Relaxed structures from a DFT study of an adlayer of SiH on Si-terminated hexagonal MoSi2(10-11)

They can include metastable forms and reference structures, such as a clean host or a free molecule. Learned potentials proposed many of the starting structures, and made any amorphous part.

A slab (H15Mo18Si57), relaxed in rev-vdW-DF2 with the first 27 atoms held:
90
Lattice="10.3614 0 0 -1.1248 10.3002 0 0 0 25" pbc="T T F"
Si 4.466 0.665 6
Si 9.451 2.389 6.018
Si 7.545 4.098 6
Si 2.169 5.822 6.018
Si 0.262 7.532 6
Si 5.248 9.255 6.018
Si 1.502 1.751 6.596
Si 4.58 5.184 6.596
Si 7.659 8.617 6.596
Si 7.383 1.099 7.139
Mo 5.476 2.832 7.148
Si 0.1 4.532 7.139
Mo 8.555 6.265 7.148
Si 3.179 7.965 7.139
Mo 1.273 9.699 7.148
Mo 9.818 0.487 7.717
Mo 2.536 3.92 7.717
Mo 5.614 7.354 7.717
Si 3.408 1.566 8.296
Mo 8.417 3.292 8.287
Si 6.487 4.999 8.296
Mo 1.134 6.726 8.287
Si -0.796 8.433 8.296
Mo 4.213 10.159 8.287
Si 0.491 2.657 8.839
Si 3.57 6.09 8.839
Si 6.649 9.524 8.839
Si 1.393 0.356 9.353
Si 6.38 2.087 9.374
Si 4.477 3.786 9.355
Si 9.452 5.515 9.382
Si 7.547 7.219 9.379
Si 2.146 8.942 9.395
Si 8.795 1.401 9.975
Si 1.517 4.843 9.976
Si 4.568 8.28 9.973
Si 4.271 0.797 10.49
Si 7.395 4.234 10.506
Mo 5.438 5.933 10.559
Si 0.048 7.675 10.58
Mo 8.502 9.366 10.648
Mo 2.379 2.528 10.689
Mo 6.699 0.21 11.099
Mo 9.82 3.608 11.197
Mo 2.501 7.013 11.188
Si 0.306 1.265 11.682
Mo 5.355 3.034 11.686
Si 3.405 4.679 11.695
Mo 8.363 6.352 11.691
Si 6.39 8.078 11.696
Mo 1.121 9.914 11.661
Si 0.429 5.788 12.141
Si 7.704 2.321 12.151
Si 3.517 9.223 12.199
Si 6.383 5.103 12.781
Si 4.438 6.894 12.85
Si 3.228 1.567 12.966
Si 7.204 10.235 12.997
Si 1.25 3.428 13.073
Si -0.878 9.206 13.051
Si 5.577 1.008 13.185
Si 8.766 4.246 13.382
Si 1.735 7.365 13.548
Si -0.693 7.042 13.876
Si 7.204 6.757 14.202
Si 1.487 9.575 14.187
Si 5.313 3.448 14.325
Si 8.434 1.924 14.434
H 6.142 1.018 14.572
H 9.598 4.687 14.569
Si 4.034 8.734 14.588
H 1.982 6.377 14.676
Si 4.33 5.51 14.781
Si 6.396 8.873 14.758
Si 0.334 2.11 14.883
H 2.807 10.047 14.961
H 6.569 3.339 15.146
Si 2.26 4.484 15.068
Si 3.36 2.402 15.189
Si -0.493 10.138 15.202
H -0.525 6.756 15.34
H 7.572 5.873 15.374
H 7.756 1.679 15.753
H 4.992 6.192 15.949
H 3.56 8.167 15.907
H 1.252 4.856 16.114
H 6.837 9.341 16.118
H 0.287 2.809 16.215
H 3.452 1.467 16.364
H -1.038 9.506 16.448
